Relaxed crystal structures

CoNiP (P-62m), relaxed in PBE:
{"group": "P-62m", "cell": {"a": 5.803, "c": 3.341}, "sites": [["Ni", "3f", 0.3952, 0, 0], ["Co", "3g", 0.738, 0, 0.5], ["P", "1a", 0, 0, 0], ["P", "2d", "1/3", "2/3", 0.5]]}

VNiP (Pnma), relaxed in PBE:
{"group": "Pnma", "cell": {"a": 5.884, "b": 3.482, "c": 6.851}, "sites": [["V", "4c", 0.0269, 0.25, 0.6623], ["Ni", "4c", 0.1452, 0.25, 0.065], ["P", "4c", 0.268, 0.25, 0.372]]}

CoNi2P (I-4), relaxed in PBE:
{"group": "I-4", "cell": {"a": 8.964, "c": 4.303}, "sites": [["Ni", "8g", 0.0795, 0.109, 0.2435], ["Co", "8g", 0.366, 0.0309, 0.9777], ["Ni", "8g", 0.172, 0.2205, 0.7503], ["P", "8g", 0.2901, 0.0447, 0.4845]]}

KNi2P2 (I4/mmm), relaxed in PBE:
{"group": "I4/mmm", "cell": {"a": 3.892, "c": 12.522}, "sites": [["K", "2a", 0, 0, 0], ["Ni", "4d", 0, 0.5, 0.25], ["P", "4e", 0, 0, 0.3366]]}

FeNiP (P-62m), relaxed in PBE:
{"group": "P-62m", "cell": {"a": 5.834, "c": 3.361}, "sites": [["Ni", "3f", 0.3971, 0, 0], ["Fe", "3g", 0.7393, 0, 0.5], ["P", "1a", 0, 0, 0], ["P", "2d", "1/3", "2/3", 0.5]]}

TiNiP (Pnma), relaxed in PBE:
{"group": "Pnma", "cell": {"a": 6.063, "b": 3.575, "c": 6.937}, "sites": [["Ti", "4c", 0.026, 0.25, 0.6751], ["Ni", "4c", 0.1471, 0.25, 0.0633], ["P", "4c", 0.2686, 0.25, 0.3769]]}

V2NiP (I-4), relaxed in PBE:
{"group": "I-4", "cell": {"a": 9.245, "c": 4.605}, "sites": [["V", "8g", 0.0747, 0.1108, 0.239], ["V", "8g", 0.3619, 0.0401, 0.994], ["Ni", "8g", 0.1673, 0.218, 0.7601], ["P", "8g", 0.2917, 0.0593, 0.4924]]}

V2NiP (I-42m), relaxed in PBE:
{"group": "I-42m", "cell": {"a": 9.16, "c": 4.638}, "sites": [["V", "8f", 0.3545, 0, 0], ["V", "8i", 0.2178, 0.2178, 0.2282], ["Ni", "8i", 0.0925, 0.0925, 0.7752], ["P", "8g", 0.2783, 0, 0.5]]}

V5Ni4P4 (I4/m), relaxed in PBE:
{"group": "I4/m", "cell": {"a": 9.508, "c": 3.418}, "sites": [["V", "2a", 0, 0, 0], ["V", "8h", 0.6908, 0.6244, 0], ["Ni", "8h", 0.1111, 0.5891, 0], ["P", "8h", 0.0609, 0.2487, 0]]}

Co8Ni4P5 (I4/m), relaxed in PBE:
{"group": "I4/m", "cell": {"a": 8.478, "c": 5.095}, "sites": [["Co", "16i", 0.1136, 0.1842, 0.2482], ["Ni", "8h", 0.3659, 0.0638, 0], ["P", "8h", 0.2004, 0.4074, 0], ["P", "2a", 0, 0, 0]]}
